Relaxed structures: NbW2Mo

In NbW2Mo, a fraction x of the Mo atoms was replaced by Ta. Every composition used one cell of 12 atoms with 3 of these sites, and the atoms and the lattice relaxed.

NbW2Mo (Immm), relaxed in PBEsol (our DFT code):
{"group": "Immm", "cell": {"a": 3.168, "b": 4.474, "c": 9.02}, "sites": [["Mo", "2c", 0, 0, 0.5], ["Nb", "2a", 0, 0, 0], ["W", "4j", 0, 0.5, 0.247]]}

NbW2Mo (Immm), relaxed in SCAN+rVV10 (VASP):
{"group": "Immm", "cell": {"a": 3.172, "b": 4.476, "c": 9.035}, "sites": [["Mo", "2c", 0, 0, 0.5], ["Nb", "2a", 0, 0, 0], ["W", "4j", 0, 0.5, 0.2465]]}

NbW2Mo (Immm), relaxed in r2SCAN+SOC (our DFT code):
{"group": "Immm", "cell": {"a": 3.186, "b": 4.5, "c": 9.083}, "sites": [["Mo", "2c", 0, 0, 0.5], ["Nb", "2a", 0, 0, 0], ["W", "4j", 0, 0.5, 0.2465]]}

NbW2Mo (Immm), relaxed in HSE06 (our DFT code):
{"group": "Immm", "cell": {"a": 3.179, "b": 4.482, "c": 9.052}, "sites": [["Mo", "2c", 0, 0, 0.5], ["Nb", "2a", 0, 0, 0], ["W", "4j", 0, 0.5, 0.2461]]}

NbW2Mo (Immm), relaxed in HISS (our DFT code):
{"group": "Immm", "cell": {"a": 3.174, "b": 4.468, "c": 9.058}, "sites": [["Mo", "2c", 0, 0, 0.5], ["Nb", "2a", 0, 0, 0], ["W", "4j", 0, 0.5, 0.2454]]}

Nb3W6TaMo2 (Immm), relaxed in PBEsol (our DFT code):
{"group": "Immm", "cell": {"a": 4.493, "b": 9.023, "c": 9.547}, "sites": [["Mo", "4j", 0, 0.5, 0.3336], ["Nb", "2a", 0, 0, 0], ["Nb", "4i", 0, 0, 0.3304], ["Ta", "2d", 0, 0.5, 0], ["W", "4h", 0, 0.2527, 0.5], ["W", "8l", 0, 0.2513, 0.1674]]}

Nb3W6TaMo2 (Immm), relaxed in SCAN+rVV10 (VASP):
{"group": "Immm", "cell": {"a": 4.497, "b": 9.025, "c": 9.553}, "sites": [["Mo", "4j", 0, 0.5, 0.1665], ["Nb", "2c", 0, 0, 0.5], ["Nb", "4i", 0, 0, 0.1694], ["Ta", "2b", 0, 0.5, 0.5], ["W", "4g", 0, 0.2533, 0], ["W", "8l", 0, 0.2518, 0.3325]]}

Nb3W6TaMo2 (Immm), relaxed in r2SCAN+SOC (our DFT code):
{"group": "Immm", "cell": {"a": 4.52, "b": 9.094, "c": 9.596}, "sites": [["Mo", "4j", 0, 0.5, 0.3335], ["Nb", "2a", 0, 0, 0], ["Nb", "4i", 0, 0, 0.3301], ["Ta", "2d", 0, 0.5, 0], ["W", "4h", 0, 0.2528, 0.5], ["W", "8l", 0, 0.2517, 0.1674]]}

Nb3W6TaMo2 (Immm), relaxed in HSE06 (our DFT code):
{"group": "Immm", "cell": {"a": 4.507, "b": 9.065, "c": 9.568}, "sites": [["Mo", "4j", 0, 0.5, 0.3334], ["Nb", "2a", 0, 0, 0], ["Nb", "4i", 0, 0, 0.3295], ["Ta", "2d", 0, 0.5, 0], ["W", "4h", 0, 0.2532, 0.5], ["W", "8l", 0, 0.2517, 0.1676]]}

Nb3W6TaMo2 (Immm), relaxed in HISS (our DFT code):
{"group": "Immm", "cell": {"a": 4.493, "b": 9.059, "c": 9.564}, "sites": [["Mo", "4j", 0, 0.5, 0.3333], ["Nb", "2a", 0, 0, 0], ["Nb", "4i", 0, 0, 0.3289], ["Ta", "2d", 0, 0.5, 0], ["W", "4h", 0, 0.2536, 0.5], ["W", "8l", 0, 0.2523, 0.1676]]}

Nb3W6Ta2Mo (Immm), relaxed in PBEsol (our DFT code):
{"group": "Immm", "cell": {"a": 4.516, "b": 9.04, "c": 9.574}, "sites": [["Mo", "2b", 0, 0.5, 0.5], ["Nb", "2c", 0, 0, 0.5], ["Nb", "4i", 0, 0, 0.1639], ["Ta", "4j", 0, 0.5, 0.1667], ["W", "4g", 0, 0.2491, 0], ["W", "8l", 0, 0.251, 0.3341]]}

Nb3W6Ta2Mo (Immm), relaxed in HSE06 (our DFT code):
{"group": "Immm", "cell": {"a": 4.536, "b": 9.063, "c": 9.607}, "sites": [["Mo", "2d", 0, 0.5, 0], ["Nb", "2a", 0, 0, 0], ["Nb", "4i", 0, 0, 0.3369], ["Ta", "4j", 0, 0.5, 0.3337], ["W", "4h", 0, 0.2491, 0.5], ["W", "8l", 0, 0.2511, 0.1658]]}

Nb3W6Ta2Mo (Immm), relaxed in HISS (our DFT code):
{"group": "Immm", "cell": {"a": 4.537, "b": 9.036, "c": 9.597}, "sites": [["Mo", "2d", 0, 0.5, 0], ["Nb", "2a", 0, 0, 0], ["Nb", "4i", 0, 0, 0.3375], ["Ta", "4j", 0, 0.5, 0.3342], ["W", "4h", 0, 0.2494, 0.5], ["W", "8l", 0, 0.2512, 0.1657]]}

NbW2Ta (Immm), relaxed in r2SCAN (our DFT code):
{"group": "Immm", "cell": {"a": 3.221, "b": 4.576, "c": 9.097}, "sites": [["Nb", "2a", 0, 0, 0], ["Ta", "2c", 0, 0, 0.5], ["W", "4j", 0, 0.5, 0.2514]]}

NbW2Ta (Immm), relaxed in PBEsol (our DFT code):
{"group": "Immm", "cell": {"a": 3.202, "b": 4.538, "c": 9.061}, "sites": [["Nb", "2a", 0, 0, 0], ["Ta", "2c", 0, 0, 0.5], ["W", "4j", 0, 0.5, 0.2513]]}

NbW2Ta (Immm), relaxed in SCAN+rVV10 (VASP):
{"group": "Immm", "cell": {"a": 3.2, "b": 4.54, "c": 9.043}, "sites": [["Nb", "2a", 0, 0, 0], ["Ta", "2c", 0, 0, 0.5], ["W", "4j", 0, 0.5, 0.2505]]}

NbW2Ta (Immm), relaxed in HSE06 (our DFT code):
{"group": "Immm", "cell": {"a": 3.209, "b": 4.593, "c": 9.043}, "sites": [["Nb", "2a", 0, 0, 0], ["Ta", "2c", 0, 0, 0.5], ["W", "4j", 0, 0.5, 0.2518]]}

NbW2Ta (Immm), relaxed in HISS (our DFT code):
{"group": "Immm", "cell": {"a": 3.214, "b": 4.6, "c": 8.993}, "sites": [["Nb", "2a", 0, 0, 0], ["Ta", "2c", 0, 0, 0.5], ["W", "4j", 0, 0.5, 0.2519]]}
